Relaxed structures from a DFT study of these cases:
- RuO4 adsorbed on a full inhibitor layer of pivalic acid (bound by tBuCOOH + NH2* → C5H9O2* + NH3; 3.4 per nm²), less one molecule per cell, on amorphous Si3N4 with 4.3 NH2 and 4.3 NH per nm²
- the reaction [C5H8O2]H* + RuO4 → [C5H8O2]ORuO2(OH)* at a full inhibitor layer of pivalic acid (bound by tBuCOOH + NH2* → C5H9O2* + NH3; 3.4 per nm²), less one molecule per cell, on amorphous Si3N4 with 4.3 NH2 and 4.3 NH per nm²
- the reaction RuO4 → RuO4* (in which the surface's Si-N bond parts) at a full inhibitor layer of pivalic acid (bound by tBuCOOH + NH2* → C5H9O2* + NH3; 3.4 per nm²) on amorphous Si3N4 with 4.3 NH2 and 4.3 NH per nm²
- the reaction RuO4 → RuO4* (in which the surface's Si-N bond parts) at a full inhibitor layer of pivalic acid (bound by tBuCOOH + NH2* → C5H9O2* + NH3; 3.4 per nm²), less one molecule per cell, on amorphous Si3N4 with 4.3 NH2 and 4.3 NH per nm²
- the reaction [C5H8O2]H* + RuO4 → [C5H8O2]ORuO2(OH)* at a full inhibitor layer of pivalic acid (bound by tBuCOOH + NH2* → C5H9O2* + NH3; 3.4 per nm²) on amorphous Si3N4 with 4.3 NH2 and 4.3 NH per nm²
- RuO4 adsorbed on a full inhibitor layer of pivalic acid (bound by tBuCOOH + NH2* → C5H9O2* + NH3; 3.4 per nm²) on amorphous Si3N4 with 4.3 NH2 and 4.3 NH per nm²

They can include metastable forms and reference structures, such as a clean host or a free molecule. Learned potentials proposed many of the starting structures, and made any amorphous part.

A slab (C20H56N42O12RuSi31), relaxed in r2SCAN+rVV10 with the first 39 atoms held:
162
Lattice="10.7284 0 0 0.5929 10.8538 0 0 0 27.5" pbc="T T F"
H 2.188 4.547 6
H 5.754 2.33 6.18
H 10.494 4.261 6.169
H 3.997 7.335 6.398
H 6.981 8.052 6.417
H 3.483 2.948 6.589
H 6.258 10.457 6.727
H 5.228 4.859 6.786
Si 1.007 4.577 6.898
H 1.956 8.568 7.009
H 10.335 1.802 7.178
N 3.734 6.919 7.282
Si 5.192 1.868 7.478
N 3.711 2.662 7.536
N 8.811 6.255 7.483
H 2.967 10.382 7.474
N 5.474 0.144 7.553
H 8.732 0.884 7.605
H 11.187 8.916 7.608
N 0.959 6.191 7.706
Si 7.428 7.49 7.714
N 8.138 0.096 7.828
Si 4.791 5.75 7.882
Si 2.231 7.385 7.867
N 10.335 8.554 8.019
N 1.193 3.546 8.275
Si 10.277 6.88 8.401
N 3.258 10.443 8.433
Si 10.619 2.415 8.501
N 6.178 6.616 8.522
Si 6.697 0.455 8.707
N 6.376 2.136 8.839
Si 2.889 3.427 8.774
Si 9.291 9.658 8.783
Si 8.696 4.95 8.914
N 7.897 8.588 8.904
N 9.094 3.269 8.985
N 3.942 4.813 9.137
N 2.371 7.853 9.543
N 0.56 1.147 9.546
Si 2.278 0.805 9.61
Si 3.482 9.259 9.635
Si 7.489 3.032 9.838
N 9.784 5.976 9.789
N 7.272 4.743 9.89
N 3.083 2.281 10.015
N 4.988 8.641 10.008
Si 6.645 8.922 10.042
Si 6.42 6.2 10.22
N 7.115 10.535 10.338
N 9.66 10.556 10.28
Si 3.928 5.081 10.834
N 3.444 10.569 10.796
Si 10.54 0.278 10.874
Si 1.98 7.063 11.109
N 7.006 7.595 11.12
N 5.003 6.283 11.227
N 2.309 5.332 11.315
N 7.755 2.469 11.465
Si 10.024 5.76 11.453
Si 8.459 10.329 11.476
Si 3.66 2.457 11.645
Si 4.726 7.941 11.624
N 0.978 9.688 11.571
N 4.655 3.8 11.664
N 0.397 7.046 11.745
N 10.508 4.108 11.766
N 3.054 8.012 12.109
N 4.755 1.262 12.193
N 10.496 1.371 12.238
N 8.991 8.839 12.248
Si 9.423 2.773 12.273
Si 1.412 4.235 12.344
Si 4.389 10.707 12.251
Si 10.659 8.576 12.392
Si 6.467 1.687 12.508
N 8.728 6.046 12.543
Si 7.943 7.535 12.532
N 2.215 2.712 12.61
H 4.963 4.106 12.582
N 5.29 9.286 12.591
Si 2.155 9.365 12.804
N 7.441 0.353 12.867
Si 1.272 1.371 13.203
H 8.538 5.303 13.214
N 2.944 10.833 13.284
H 5.49 9.149 13.572
H 7.984 10.678 13.727
N 0.885 8.806 13.83
O 6.286 2.629 13.901
N 9.039 3.284 13.865
O 1.118 4.822 13.905
O 7.085 7.654 13.984
H 8.472 2.679 14.439
H 9.867 3.546 14.387
O 2.939 6.022 14.422
H 1.016 8.091 14.528
O 0.662 1.558 14.747
C 1.858 5.583 14.731
C 5.898 1.999 15.044
H 5.039 4.612 14.958
O 5.745 0.8 15.09
C 7.501 8.364 15.078
O 8.56 8.941 15.1
H 4.692 7.947 15.16
H 9.889 5.65 15.299
H 3.754 3.494 15.434
H 5.008 9.678 15.539
H 10.393 7.312 15.624
H 7.423 4.203 15.673
C 4.668 3.985 15.768
C 1.373 1.341 15.879
O 2.567 1.494 15.922
C 5.104 8.648 15.891
H 9.349 0.76 15.997
H 6.227 6.178 16.024
C 10.474 6.282 15.97
H 0.9 9.762 16.035
C 1.193 5.786 16.093
C 5.706 2.95 16.204
H 0.519 3.728 16.264
C 6.55 8.305 16.266
H 2.144 7.716 16.4
C 7.039 3.632 16.518
H 4.428 4.637 16.61
H 7.783 2.892 16.816
C 1.16 4.427 16.802
C 6.6 6.864 16.779
H 4.493 8.56 16.793
C 9.787 1.188 16.902
H 9.664 2.272 16.881
H 2.15 3.985 16.899
C 2.028 6.763 16.914
C 0.533 0.823 17.041
H 10.014 6.239 16.961
H 7.618 6.572 17.047
C 1.28 10.149 16.981
H 7.068 10.285 16.973
H 3.027 6.367 17.097
H 2.33 9.87 17.092
H 4.339 1.616 17.24
C 7.058 9.261 17.343
C 5.245 2.182 17.441
H 6.89 4.316 17.355
H 5.973 6.773 17.67
H 8.068 8.996 17.658
H 9.235 0.802 17.763
H 6.021 1.494 17.781
H 0.741 4.569 17.8
H 0.709 9.7 17.797
H 1.54 6.945 17.874
H 5.049 2.895 18.246
H 6.396 9.209 18.21
H 2.167 1.139 18.438
C 1.097 1.333 18.367
H 0.932 2.404 18.488
O 9.299 4.211 18.987
H 0.594 0.818 19.189
O 7.953 1.912 19.691
O 6.729 4.367 19.974
Ru 8.194 3.536 20.073
O 8.799 3.662 21.64

A slab (C20H56N42O12RuSi31), relaxed in r2SCAN+rVV10 with the first 39 atoms held:
162
Lattice="10.7284 0 0 0.5929 10.8538 0 0 0 27.5" pbc="T T F"
H 2.188 4.547 6
H 5.754 2.33 6.18
H 10.494 4.261 6.169
H 3.997 7.335 6.398
H 6.981 8.052 6.417
H 3.483 2.948 6.589
H 6.258 10.457 6.727
H 5.228 4.859 6.786
Si 1.007 4.577 6.898
H 1.956 8.568 7.009
H 10.335 1.802 7.178
N 3.734 6.919 7.282
Si 5.192 1.868 7.478
N 3.711 2.662 7.536
N 8.811 6.255 7.483
H 2.967 10.382 7.474
N 5.474 0.144 7.553
H 8.732 0.884 7.605
H 11.187 8.916 7.608
N 0.959 6.191 7.706
Si 7.428 7.49 7.714
N 8.138 0.096 7.828
Si 4.791 5.75 7.882
Si 2.231 7.385 7.867
N 10.335 8.554 8.019
N 1.193 3.546 8.275
Si 10.277 6.88 8.401
N 3.258 10.443 8.433
Si 10.619 2.415 8.501
N 6.178 6.616 8.522
Si 6.697 0.455 8.707
N 6.376 2.136 8.839
Si 2.889 3.427 8.774
Si 9.291 9.658 8.783
Si 8.696 4.95 8.914
N 7.897 8.588 8.904
N 9.094 3.269 8.985
N 3.942 4.813 9.137
N 2.371 7.853 9.543
N 0.561 1.148 9.548
Si 2.279 0.805 9.61
Si 3.482 9.259 9.634
Si 7.489 3.032 9.839
N 9.784 5.976 9.789
N 7.271 4.743 9.889
N 3.084 2.281 10.015
N 4.988 8.641 10.008
Si 6.645 8.922 10.042
Si 6.42 6.2 10.22
N 7.115 10.534 10.337
N 9.66 10.558 10.28
Si 3.928 5.08 10.835
N 3.446 10.569 10.796
Si 10.54 0.278 10.874
Si 1.98 7.062 11.109
N 7.007 7.594 11.117
N 5.002 6.284 11.227
N 2.309 5.331 11.314
N 7.753 2.47 11.468
Si 10.024 5.759 11.452
Si 8.458 10.33 11.476
Si 3.661 2.457 11.645
Si 4.725 7.941 11.624
N 0.981 9.686 11.566
N 4.654 3.8 11.667
N 0.397 7.044 11.745
N 10.507 4.105 11.76
N 3.054 8.011 12.111
N 4.755 1.262 12.195
N 10.495 1.369 12.242
N 8.993 8.839 12.244
Si 9.421 2.772 12.272
Si 1.41 4.23 12.338
Si 4.39 10.708 12.252
Si 10.66 8.576 12.388
Si 6.466 1.688 12.515
N 8.728 6.045 12.541
Si 7.945 7.534 12.528
N 2.213 2.709 12.606
H 4.958 4.107 12.586
N 5.29 9.286 12.59
Si 2.154 9.366 12.803
N 7.439 0.351 12.867
Si 1.271 1.37 13.205
H 8.548 5.306 13.219
N 2.944 10.832 13.284
H 5.494 9.15 13.57
H 7.997 10.678 13.731
N 0.881 8.813 13.826
O 6.29 2.629 13.91
N 9.04 3.283 13.865
O 1.109 4.816 13.899
O 7.092 7.656 13.979
H 8.44 2.699 14.427
H 9.87 3.511 14.4
O 2.943 5.994 14.421
H 1.007 8.115 14.541
C 1.852 5.573 14.723
O 0.67 1.554 14.756
H 5.089 4.621 14.989
O 5.743 0.801 15.099
C 5.908 1.998 15.057
H 4.686 7.91 15.133
C 7.487 8.379 15.072
O 8.528 8.987 15.097
H 9.861 5.544 15.35
H 3.793 3.528 15.488
H 10.335 7.239 15.486
H 4.982 9.641 15.527
H 7.463 4.204 15.716
O 2.624 1.573 15.848
C 4.72 4.004 15.808
C 1.434 1.384 15.863
C 10.447 6.253 15.937
C 5.085 8.61 15.872
H 6.281 6.151 15.963
H 0.807 9.856 16.031
C 1.178 5.8 16.078
H 9.417 0.98 16.174
C 5.744 2.946 16.226
H 0.597 3.72 16.285
H 2.064 7.77 16.344
C 6.534 8.284 16.254
C 7.097 3.592 16.54
H 4.503 4.659 16.654
C 6.613 6.836 16.738
H 7.838 2.826 16.771
C 1.184 4.462 16.826
H 4.473 8.509 16.771
H 10.01 6.31 16.938
C 1.988 6.818 16.868
H 2.357 9.853 16.907
C 1.319 10.188 16.935
H 2.192 4.076 16.967
H 3.003 6.457 17.036
H 7.629 6.57 17.035
H 6.986 10.261 17.005
C 0.666 0.863 17.07
C 9.934 1.306 17.078
H 4.372 1.609 17.247
H 9.85 2.39 17.167
H 6.989 4.224 17.423
C 7.012 9.23 17.353
C 5.275 2.175 17.458
H 5.964 6.711 17.607
H 8.031 8.991 17.661
H 6.05 1.488 17.802
H 0.731 4.608 17.81
H 1.512 6.999 17.834
H 0.833 9.734 17.803
H 9.427 0.861 17.938
H 6.35 9.133 18.217
H 5.069 2.886 18.261
H 2.411 0.934 18.358
C 1.378 1.279 18.357
H 1.381 2.361 18.488
H 0.863 0.832 19.21
O 3.781 5.175 19.157
O 3.849 7.921 19.225
Ru 4.191 6.517 20.099
O 5.835 6.469 20.472
O 3.291 6.504 21.523

A slab (C20H56N42O12RuSi31), relaxed in r2SCAN+rVV10 with the first 39 atoms held:
162
Lattice="10.7284 0 0 0.5929 10.8538 0 0 0 27.5" pbc="T T F"
H 2.188 4.547 6
H 5.754 2.33 6.18
H 10.494 4.261 6.169
H 3.997 7.335 6.398
H 6.981 8.052 6.417
H 3.483 2.948 6.589
H 6.258 10.457 6.727
H 5.228 4.859 6.786
Si 1.007 4.577 6.898
H 1.956 8.568 7.009
H 10.335 1.802 7.178
N 3.734 6.919 7.282
Si 5.192 1.868 7.478
N 3.711 2.662 7.536
N 8.811 6.255 7.483
H 2.967 10.382 7.474
N 5.474 0.144 7.553
H 8.732 0.884 7.605
H 11.187 8.916 7.608
N 0.959 6.191 7.706
Si 7.428 7.49 7.714
N 8.138 0.096 7.828
Si 4.791 5.75 7.882
Si 2.231 7.385 7.867
N 10.335 8.554 8.019
N 1.193 3.546 8.275
Si 10.277 6.88 8.401
N 3.258 10.443 8.433
Si 10.619 2.415 8.501
N 6.178 6.616 8.522
Si 6.697 0.455 8.707
N 6.376 2.136 8.839
Si 2.889 3.427 8.774
Si 9.291 9.658 8.783
Si 8.696 4.95 8.914
N 7.897 8.588 8.904
N 9.094 3.269 8.985
N 3.942 4.813 9.137
N 2.371 7.853 9.543
N 0.558 1.146 9.548
Si 2.276 0.805 9.611
Si 3.481 9.259 9.634
Si 7.488 3.032 9.84
N 9.788 5.974 9.788
N 7.271 4.743 9.888
N 3.083 2.281 10.014
N 4.985 8.641 10.007
Si 6.642 8.921 10.038
Si 6.419 6.2 10.217
N 7.114 10.532 10.336
N 9.66 10.547 10.284
Si 3.929 5.085 10.835
N 3.44 10.569 10.797
Si 10.537 0.278 10.879
Si 1.978 7.068 11.112
N 7.013 7.591 11.106
N 5.003 6.287 11.227
N 2.311 5.338 11.317
N 7.75 2.472 11.471
Si 10.03 5.76 11.451
Si 8.456 10.318 11.476
Si 3.664 2.46 11.643
Si 4.722 7.944 11.626
N 0.974 9.691 11.584
N 4.656 3.804 11.667
N 0.395 7.051 11.748
N 10.517 4.109 11.762
N 3.052 8.013 12.119
N 4.757 1.265 12.192
N 10.494 1.379 12.238
Si 9.424 2.782 12.273
Si 1.417 4.238 12.345
N 8.981 8.835 12.27
Si 4.388 10.711 12.251
Si 10.654 8.576 12.407
Si 6.469 1.681 12.514
N 8.731 6.037 12.535
Si 7.937 7.517 12.521
N 2.221 2.715 12.608
H 4.947 4.116 12.589
N 5.291 9.291 12.584
Si 2.153 9.369 12.814
N 7.447 0.347 12.862
Si 1.273 1.379 13.202
H 8.539 5.284 13.197
N 2.945 10.84 13.288
H 5.521 9.16 13.558
H 7.965 10.668 13.718
N 9.024 3.322 13.849
N 0.882 8.814 13.843
O 6.299 2.571 13.948
O 1.125 4.827 13.904
O 7.013 7.602 13.934
H 8.392 2.778 14.413
H 9.835 3.584 14.397
O 3.015 5.889 14.47
H 0.987 8.111 14.557
O 0.668 1.58 14.734
C 1.91 5.502 14.763
O 5.749 0.691 15.056
C 5.93 1.888 15.068
H 4.993 4.445 15.108
H 4.656 7.875 15.108
C 7.483 8.171 15.08
H 10.012 5.903 15.185
O 8.615 8.58 15.16
H 10.252 10.542 15.431
H 5.02 9.59 15.509
H 3.767 3.276 15.618
H 7.422 4.122 15.797
C 1.253 1.206 15.898
C 4.68 3.791 15.921
H 10.623 7.41 15.878
C 5.077 8.555 15.852
H 9.187 1.284 16.027
H 6.095 6.048 16.013
C 10.589 6.329 16.007
O 2.426 1.379 16.109
C 1.249 5.687 16.132
H 0.349 3.706 16.207
C 6.504 8.165 16.245
C 9.637 0.331 16.31
C 5.765 2.774 16.283
H 1.69 9.476 16.26
H 2.371 7.495 16.548
C 7.087 3.477 16.609
H 4.449 8.484 16.742
H 7.871 2.751 16.839
H 2.004 3.749 16.828
C 1.07 4.304 16.767
H 4.458 4.412 16.79
C 6.508 6.722 16.759
C 0.306 0.535 16.886
H 10.04 6.146 16.934
H 7.521 6.394 17.002
C 2.149 6.539 17.018
H 7.081 10.123 16.953
H 9.593 10.709 17.059
H 3.099 6.041 17.214
C 1.539 10.027 17.188
H 4.443 1.354 17.265
C 7.029 9.103 17.328
C 5.337 1.934 17.484
H 6.948 4.093 17.5
H 5.898 6.657 17.664
H 8.025 8.804 17.658
H 2.505 10.15 17.68
H 6.135 1.254 17.786
H 0.68 4.437 17.778
H 0.875 9.445 17.832
H 10.401 2.277 18.047
H 1.649 6.732 17.969
C 0.243 1.357 18.18
H 6.351 9.078 18.184
H 5.128 2.601 18.323
H 1.245 1.611 18.531
H 10.475 0.763 18.95
O 9.111 5.052 18.972
O 9.927 7.668 19.066
Ru 9.067 6.471 19.892
O 7.469 6.964 20.099
O 9.773 6.195 21.396

A slab (C20H56N42O8Si31), relaxed in r2SCAN+rVV10 with the first 39 atoms held:
157
Lattice="10.7284 0 0 0.5929 10.8538 0 0 0 27.5" pbc="T T F"
H 2.188 4.547 6
H 5.754 2.33 6.18
H 10.494 4.261 6.169
H 3.997 7.335 6.398
H 6.981 8.052 6.417
H 3.483 2.948 6.589
H 6.258 10.457 6.727
H 5.228 4.859 6.786
Si 1.007 4.577 6.898
H 1.956 8.568 7.009
H 10.335 1.802 7.178
N 3.734 6.919 7.282
Si 5.192 1.868 7.478
N 3.711 2.662 7.536
N 8.811 6.255 7.483
H 2.967 10.382 7.474
N 5.474 0.144 7.553
H 8.732 0.884 7.605
H 11.187 8.916 7.608
N 0.959 6.191 7.706
Si 7.428 7.49 7.714
N 8.138 0.096 7.828
Si 4.791 5.75 7.882
Si 2.231 7.385 7.867
N 10.335 8.554 8.019
N 1.193 3.546 8.275
Si 10.277 6.88 8.401
N 3.258 10.443 8.433
Si 10.619 2.415 8.501
N 6.178 6.616 8.522
Si 6.697 0.455 8.707
N 6.376 2.136 8.839
Si 2.889 3.427 8.774
Si 9.291 9.658 8.783
Si 8.696 4.95 8.914
N 7.897 8.588 8.904
N 9.094 3.269 8.985
N 3.942 4.813 9.137
N 2.371 7.853 9.543
N 0.559 1.148 9.548
Si 2.277 0.804 9.611
Si 3.484 9.261 9.636
Si 7.489 3.033 9.837
N 9.786 5.975 9.79
N 7.274 4.743 9.894
N 3.081 2.281 10.015
N 4.987 8.642 10.01
Si 6.642 8.922 10.039
Si 6.42 6.2 10.216
N 7.115 10.534 10.337
N 9.66 10.555 10.281
Si 3.93 5.081 10.834
N 3.436 10.571 10.798
Si 10.54 0.276 10.873
Si 1.98 7.062 11.108
N 7.007 7.594 11.117
N 5.005 6.281 11.231
N 2.311 5.33 11.317
N 7.754 2.467 11.466
Si 10.025 5.759 11.452
Si 8.458 10.327 11.476
Si 3.66 2.456 11.644
Si 4.726 7.941 11.62
N 0.977 9.686 11.571
N 4.654 3.798 11.665
N 0.398 7.043 11.747
N 10.507 4.106 11.765
N 3.055 8.008 12.112
N 4.754 1.261 12.195
N 10.496 1.369 12.242
Si 4.387 10.706 12.248
Si 9.421 2.771 12.271
Si 1.411 4.231 12.339
N 8.991 8.839 12.252
Si 10.659 8.574 12.392
Si 6.465 1.684 12.506
N 8.73 6.046 12.545
Si 7.943 7.533 12.527
N 2.214 2.71 12.611
H 4.961 4.106 12.582
N 5.289 9.285 12.592
Si 2.156 9.364 12.801
N 7.44 0.351 12.867
Si 1.273 1.367 13.201
H 8.537 5.299 13.21
N 2.945 10.83 13.29
H 5.48 9.15 13.574
H 7.978 10.674 13.726
N 0.887 8.803 13.83
O 6.286 2.624 13.906
N 9.035 3.283 13.863
O 1.115 4.816 13.905
O 7.082 7.65 13.98
H 8.447 2.69 14.427
H 9.863 3.526 14.394
O 2.94 6.002 14.444
H 1.025 8.084 14.522
C 1.851 5.568 14.736
O 0.667 1.551 14.753
C 5.907 1.995 15.049
H 5.049 4.601 14.973
O 5.752 0.796 15.1
H 4.682 7.943 15.148
C 7.495 8.354 15.075
O 8.557 8.925 15.11
H 9.868 5.606 15.309
H 3.769 3.495 15.485
H 4.997 9.67 15.539
H 10.372 7.279 15.551
H 7.431 4.219 15.695
C 4.691 3.984 15.797
C 1.403 1.353 15.87
O 2.595 1.529 15.894
C 10.454 6.268 15.948
C 5.092 8.638 15.884
H 6.22 6.166 16.012
H 0.791 9.816 15.995
H 9.376 0.922 16.099
C 1.172 5.777 16.093
C 5.731 2.943 16.217
H 0.542 3.707 16.242
C 6.538 8.294 16.26
H 2.102 7.715 16.398
C 7.075 3.609 16.524
H 4.471 4.646 16.637
H 7.826 2.854 16.757
C 1.138 4.423 16.808
C 6.589 6.852 16.769
H 4.48 8.544 16.785
H 2.135 4.006 16.947
H 9.995 6.279 16.941
C 1.996 6.762 16.913
H 2.306 9.822 16.927
C 1.265 10.15 16.919
C 9.866 1.26 17.013
H 7.607 6.563 17.039
H 7.054 10.27 16.971
C 0.599 0.824 17.051
H 9.78 2.345 17.084
H 2.999 6.377 17.095
H 4.373 1.596 17.245
C 7.043 9.247 17.34
C 5.274 2.167 17.45
H 6.963 4.245 17.404
H 5.96 6.759 17.658
H 8.053 8.981 17.655
H 6.056 1.484 17.787
H 0.675 4.554 17.789
H 0.747 9.69 17.765
H 9.335 0.825 17.864
H 1.507 6.943 17.873
H 6.378 9.193 18.205
H 5.072 2.875 18.258
H 2.306 0.929 18.386
C 1.264 1.247 18.361
H 1.234 2.328 18.498
H 0.738 0.782 19.197

A slab (C20H56N42O8Si31), relaxed in r2SCAN+rVV10 with the first 39 atoms held:
157
Lattice="10.7284 0 0 0.5929 10.8538 0 0 0 27.5" pbc="T T F"
H 2.188 4.547 6
H 5.754 2.33 6.18
H 10.494 4.261 6.169
H 3.997 7.335 6.398
H 6.981 8.052 6.417
H 3.483 2.948 6.589
H 6.258 10.457 6.727
H 5.228 4.859 6.786
Si 1.007 4.577 6.898
H 1.956 8.568 7.009
H 10.335 1.802 7.178
N 3.734 6.919 7.282
Si 5.192 1.868 7.478
N 3.711 2.662 7.536
N 8.811 6.255 7.483
H 2.967 10.382 7.474
N 5.474 0.144 7.553
H 8.732 0.884 7.605
H 11.187 8.916 7.608
N 0.959 6.191 7.706
Si 7.428 7.49 7.714
N 8.138 0.096 7.828
Si 4.791 5.75 7.882
Si 2.231 7.385 7.867
N 10.335 8.554 8.019
N 1.193 3.546 8.275
Si 10.277 6.88 8.401
N 3.258 10.443 8.433
Si 10.619 2.415 8.501
N 6.178 6.616 8.522
Si 6.697 0.455 8.707
N 6.376 2.136 8.839
Si 2.889 3.427 8.774
Si 9.291 9.658 8.783
Si 8.696 4.95 8.914
N 7.897 8.588 8.904
N 9.094 3.269 8.985
N 3.942 4.813 9.137
N 2.371 7.853 9.543
N 0.559 1.149 9.548
Si 2.277 0.805 9.61
Si 3.483 9.261 9.637
Si 7.489 3.033 9.839
N 9.785 5.975 9.789
N 7.274 4.743 9.894
N 3.081 2.282 10.017
N 4.987 8.643 10.011
Si 6.642 8.923 10.039
Si 6.419 6.2 10.217
N 7.116 10.535 10.337
N 9.661 10.555 10.281
Si 3.93 5.08 10.835
N 3.436 10.572 10.799
Si 10.54 0.278 10.874
Si 1.983 7.062 11.108
N 7.003 7.596 11.12
N 5.004 6.281 11.229
N 2.311 5.33 11.318
N 7.752 2.468 11.469
Si 10.026 5.759 11.451
Si 8.46 10.327 11.475
Si 3.661 2.456 11.645
Si 4.731 7.941 11.621
N 0.979 9.689 11.572
N 4.655 3.798 11.666
N 0.4 7.043 11.746
N 10.509 4.105 11.763
N 3.057 8.009 12.111
N 4.755 1.261 12.194
N 10.495 1.371 12.242
N 8.993 8.838 12.249
Si 4.388 10.706 12.25
Si 9.421 2.772 12.273
Si 1.411 4.231 12.341
Si 10.662 8.573 12.391
Si 6.466 1.682 12.509
N 8.731 6.046 12.543
Si 7.944 7.533 12.527
N 2.216 2.711 12.615
H 4.959 4.107 12.584
N 5.289 9.286 12.595
Si 2.158 9.365 12.8
N 7.443 0.35 12.867
Si 1.274 1.368 13.204
H 8.542 5.299 13.21
N 2.945 10.832 13.29
H 5.47 9.15 13.579
H 7.985 10.67 13.725
N 0.89 8.798 13.829
O 6.286 2.615 13.915
N 9.031 3.292 13.861
O 1.108 4.818 13.906
O 7.084 7.645 13.981
H 8.416 2.721 14.419
H 9.856 3.521 14.403
O 2.946 5.984 14.442
H 1.038 8.067 14.506
C 1.854 5.561 14.737
O 0.664 1.554 14.752
H 5.021 4.582 15.009
O 5.734 0.777 15.086
C 5.897 1.975 15.05
C 7.486 8.358 15.074
O 8.535 8.954 15.104
H 4.671 7.95 15.152
H 9.866 5.632 15.328
H 3.75 3.454 15.494
H 5.004 9.674 15.546
H 10.397 7.301 15.552
H 7.399 4.212 15.713
C 4.666 3.946 15.82
C 1.382 1.337 15.879
O 2.575 1.501 15.92
C 5.09 8.64 15.889
H 9.352 0.872 16.047
H 6.191 6.16 15.988
C 10.467 6.291 15.956
H 0.806 9.786 15.993
C 1.18 5.78 16.095
C 5.716 2.911 16.227
H 0.504 3.723 16.258
C 6.533 8.281 16.26
H 2.146 7.701 16.39
C 7.052 3.591 16.538
H 4.436 4.589 16.672
H 7.812 2.844 16.766
C 1.123 4.427 16.813
C 6.572 6.833 16.751
H 4.479 8.55 16.791
H 2.112 3.987 16.943
C 2.023 6.753 16.911
C 1.24 10.134 16.931
C 0.555 0.808 17.045
C 9.821 1.231 16.964
H 9.729 2.317 17.01
H 10.017 6.318 16.952
H 7.588 6.53 17.012
H 2.282 9.815 16.985
H 7.059 10.246 16.994
H 3.019 6.349 17.091
H 4.377 1.537 17.245
H 6.931 4.221 17.421
C 7.045 9.218 17.351
C 5.271 2.119 17.454
H 5.945 6.736 17.641
H 8.055 8.945 17.658
H 9.273 0.812 17.812
H 6.062 1.443 17.784
H 0.675 4.572 17.799
H 0.691 9.679 17.76
H 1.541 6.948 17.871
H 6.384 9.156 18.219
H 5.061 2.816 18.269
H 2.232 0.961 18.413
C 1.183 1.251 18.366
H 1.12 2.332 18.5
H 0.652 0.774 19.192
